Relaxed structures: Fm-3m CoSi2(110) on F-43m SiGe(110)

1 cell of CoSi2(110) on 1 of SiGe(110), with [1-10] along [1-10]; the film is strained by +4.2% and +4.2% in the plane and −4.6% along its normal. The learned potential PET-MAD placed the film on the substrate, for up to three pairs of terminations. DFT then relaxed up to 6 Å on each side of the interface, with the rest of the substrate held and the rest of the film rigid, and the same atoms of each slab alone.

The interface (7 Co, 12 Ge, 2 H and 26 Si atoms), relaxed in r2SCAN+rVV10:
47
Lattice="3.9106 0 0 0 5.5305 0 0 0 50.4" pbc="T T F"
H 1.962 3.64 7.548
H 0.014 0.519 7.578
Si 0.007 1.399 8.785
Ge 1.963 2.748 8.8
Ge 0.007 0.002 10.72
Si 1.961 4.153 10.719
Si 0.003 1.384 12.673
Ge 1.959 2.767 12.675
Ge 0 0 14.629
Si 1.955 4.148 14.629
Si 0 1.383 16.584
Ge 1.955 2.765 16.584
Ge 0 0 18.539
Si 1.955 4.148 18.539
Si 0 1.383 20.495
Ge 1.955 2.765 20.495
Ge 0 0 22.45
Si 1.955 4.148 22.45
Si 0 1.383 24.405
Ge 1.955 2.765 24.405
Ge 3.908 0.003 26.349
Si 1.953 4.153 26.375
Si 3.905 1.415 28.273
Ge 1.95 2.793 28.358
Ge 3.903 0.06 30.223
Si 1.946 4.069 30.415
Co 1.941 2.644 32.216
Si 3.896 1.26 32.292
Si 3.896 3.736 32.342
Si 1.94 1.08 33.977
Co 3.895 5.255 33.984
Si 1.94 3.959 34.086
Si 3.895 1.164 35.821
Co 1.939 2.485 35.822
Si 3.895 3.826 35.831
Si 1.939 1.025 37.637
Si 1.939 3.955 37.637
Co 3.895 5.254 37.638
Si 3.894 1.186 39.413
Co 1.937 2.489 39.408
Si 3.894 3.797 39.414
Si 1.941 1.033 41.216
Si 1.942 3.952 41.216
Co 3.896 5.256 41.234
Si 3.894 1.274 42.904
Co 1.939 2.492 42.918
Si 3.896 3.71 42.901

The strained slab of Fm-3m CoSi2(110) alone (7 Co and 14 Si atoms), relaxed in r2SCAN+rVV10:
21
Lattice="3.9106 0 0 0 5.5305 0 0 0 24" pbc="T T F"
Co 1.935 2.559 6.631
Si 3.89 1.323 6.703
Si 3.89 3.795 6.703
Si 1.935 1.129 8.393
Si 1.935 3.988 8.393
Co 3.89 5.324 8.365
Si 3.89 1.241 10.198
Co 1.935 2.559 10.206
Si 3.89 3.876 10.198
Si 1.935 1.094 12.002
Si 1.935 4.024 12.002
Co 3.89 5.324 12.003
Si 3.89 1.255 13.778
Co 1.933 2.558 13.773
Si 3.89 3.866 13.778
Si 1.937 1.102 15.58
Si 1.938 4.021 15.58
Co 3.892 5.325 15.598
Si 3.89 1.343 17.269
Co 1.935 2.562 17.282
Si 3.892 3.779 17.266
